Relaxed structures: I4/mmm WSi2(001) on Fm-3m ThSe(100)

9 cells of WSi2(001) on 5 of ThSe(100), with [010] along [01-3]; the film is strained by −2.5% and −2.5% in the plane and +1.0% along its normal. The learned potential PET-MAD placed the film on the substrate, for up to three pairs of terminations. DFT then relaxed up to 6 Å on each side of the interface, with the rest of the substrate held and the rest of the film rigid, and the same atoms of each slab alone.

The interface (20 Se, 54 Si, 20 Th and 27 W atoms), relaxed in r2SCAN+rVV10:
121
Lattice="4.1905 8.3811 0 -8.3811 4.1905 0 0 0 35.84" pbc="T T F"
Se -4.171 4.12 6.544
Se 0.02 4.12 6.544
Se -4.171 8.31 6.544
Se 0.02 8.31 6.544
Se -4.171 12.501 6.544
Th -2.075 2.022 7.151
Th -6.266 6.213 7.151
Th -2.075 6.213 7.151
Th 2.115 6.213 7.151
Th -2.075 10.403 7.151
Th -4.18 4.158 9.639
Th 0.011 4.158 9.639
Th -4.18 8.348 9.639
Th 0.011 8.348 9.639
Th -4.18 12.539 9.639
Se -2.083 2.063 10.005
Se -6.274 6.253 10.005
Se -2.083 6.253 10.005
Se 2.107 6.253 10.005
Se -2.083 10.444 10.005
Se -0.011 4.185 12.63
Th -2.109 10.473 12.84
Th -2.06 2.182 12.867
Se -4.226 4.231 12.923
Th -2.017 6.231 12.868
Th 2.033 6.191 12.867
Th -6.389 6.329 12.866
Se -4.179 8.331 12.919
Se 0.032 8.4 12.923
Se 4.132 8.353 12.919
Th -0.029 4.187 15.687
Se -2.129 10.478 15.729
Se -2.216 2.232 15.762
Se 2.154 6.148 15.762
Se -6.451 6.194 15.761
Se -1.986 6.374 15.764
Th -4.336 4.39 16.848
Th -4.105 8.174 16.859
Th 3.949 8.267 16.856
Th 0.165 8.499 16.852
Si -0.047 4.187 18.737
Si -1.663 1.323 18.893
Si -2.911 5.812 18.893
Si -5.556 6.761 18.892
Si 1.578 7.059 18.892
Si -4.192 2.576 18.971
Si -6.804 4.235 18.971
Si -1.653 8.336 18.972
Si -4.282 9.996 18.972
W 0.632 2.091 20.256
W -2.145 3.516 20.257
W 2.054 4.867 20.258
W -0.718 6.29 20.26
W -4.876 4.852 20.381
W -3.591 7.721 20.38
W 3.486 7.739 20.381
W 0.617 9.024 20.38
W -2.14 10.476 20.37
Si -0.045 4.19 21.528
Si -1.467 1.438 21.585
Si -4.217 2.767 21.621
Si -7.001 4.209 21.621
Si -2.797 5.615 21.586
Si 1.38 6.945 21.585
Si -5.671 6.958 21.584
Si -1.467 8.363 21.622
Si -4.253 9.805 21.621
Si 0.645 2.104 22.905
Si -2.131 3.502 22.905
Si -4.916 4.892 22.928
Si 2.043 4.879 22.905
Si -0.732 6.277 22.905
Si -3.553 7.681 22.928
Si 3.446 7.7 22.928
Si 0.657 9.063 22.928
Si -2.139 10.476 22.927
W -1.441 1.397 24.259
W -4.234 2.794 24.259
W -7.028 4.191 24.259
W -0.044 4.191 24.259
W -2.837 5.588 24.259
W -5.631 6.984 24.259
W 1.353 6.984 24.259
W -1.441 8.381 24.259
W -4.234 9.778 24.259
Si 0.656 2.094 25.57
Si -2.138 3.491 25.57
Si -4.931 4.888 25.57
Si 2.053 4.888 25.57
Si -0.741 6.284 25.57
Si -3.534 7.681 25.57
Si 3.45 7.681 25.57
Si 0.656 9.078 25.57
Si -2.138 10.475 25.57
Si -1.438 1.394 26.89
Si -4.232 2.791 26.89
Si -7.026 4.188 26.89
Si -0.041 4.188 26.89
Si -2.835 5.585 26.89
Si -5.629 6.981 26.89
Si 1.355 6.981 26.89
Si -1.438 8.378 26.89
Si -4.232 9.775 26.89
W 0.656 2.094 28.14
W -2.137 3.49 28.14
W -4.931 4.887 28.14
W 2.053 4.887 28.14
W -0.741 6.284 28.14
W -3.534 7.681 28.14
W 3.45 7.681 28.14
W 0.656 9.078 28.14
W -2.137 10.475 28.14
Si -1.435 1.397 29.485
Si -4.228 2.794 29.485
Si -7.022 4.191 29.485
Si -0.038 4.191 29.485
Si -2.831 5.588 29.485
Si -5.625 6.985 29.485
Si 1.359 6.985 29.485
Si -1.435 8.381 29.485
Si -4.228 9.778 29.485

The strained slab of I4/mmm WSi2(001) alone (54 Si and 27 W atoms), relaxed in r2SCAN+rVV10:
81
Lattice="4.1905 8.3811 0 -8.3811 4.1905 0 0 0 24" pbc="T T F"
Si -1.454 1.402 6.784
Si -4.248 2.799 6.784
Si -7.041 4.195 6.784
Si -0.057 4.196 6.784
Si -2.851 5.592 6.784
Si -5.644 6.989 6.784
Si 1.34 6.989 6.784
Si -1.454 8.386 6.784
Si -4.248 9.783 6.784
W 0.641 2.1 8.084
W -2.152 3.497 8.084
W -4.946 4.894 8.084
W 2.038 4.894 8.084
W -0.756 6.291 8.084
W -3.549 7.688 8.084
W 3.435 7.688 8.084
W 0.641 9.085 8.084
W -2.152 10.481 8.084
Si -1.454 1.402 9.359
Si -4.248 2.799 9.359
Si -7.041 4.196 9.359
Si -0.057 4.196 9.359
Si -2.851 5.593 9.359
Si -5.644 6.989 9.359
Si 1.34 6.989 9.359
Si -1.454 8.386 9.359
Si -4.248 9.783 9.359
Si 0.64 2.101 10.674
Si -2.153 3.498 10.674
Si -4.947 4.895 10.674
Si 2.037 4.895 10.674
Si -0.756 6.291 10.674
Si -3.55 7.688 10.674
Si 3.434 7.688 10.674
Si 0.64 9.085 10.674
Si -2.153 10.482 10.674
W -1.455 1.403 12
W -4.249 2.799 12
W -7.042 4.196 12
W -0.058 4.196 12
W -2.852 5.593 12
W -5.645 6.99 12
W 1.339 6.99 12
W -1.455 8.387 12
W -4.249 9.784 12
Si 0.642 2.099 13.311
Si -2.152 3.496 13.311
Si -4.946 4.893 13.311
Si 2.038 4.893 13.311
Si -0.755 6.29 13.311
Si -3.549 7.687 13.311
Si 3.435 7.687 13.311
Si 0.642 9.084 13.311
Si -2.152 10.48 13.311
Si -1.453 1.399 14.632
Si -4.246 2.796 14.632
Si -7.04 4.193 14.632
Si -0.056 4.193 14.632
Si -2.849 5.59 14.632
Si -5.643 6.987 14.632
Si 1.341 6.987 14.632
Si -1.453 8.384 14.632
Si -4.246 9.78 14.632
W 0.642 2.099 15.881
W -2.152 3.496 15.881
W -4.945 4.893 15.881
W 2.039 4.893 15.881
W -0.755 6.29 15.881
W -3.549 7.686 15.881
W 3.436 7.686 15.881
W 0.642 9.083 15.881
W -2.152 10.48 15.881
Si -1.449 1.403 17.226
Si -4.243 2.8 17.226
Si -7.036 4.196 17.226
Si -0.052 4.196 17.226
Si -2.846 5.593 17.226
Si -5.639 6.99 17.226
Si 1.345 6.99 17.226
Si -1.449 8.387 17.226
Si -4.243 9.784 17.226
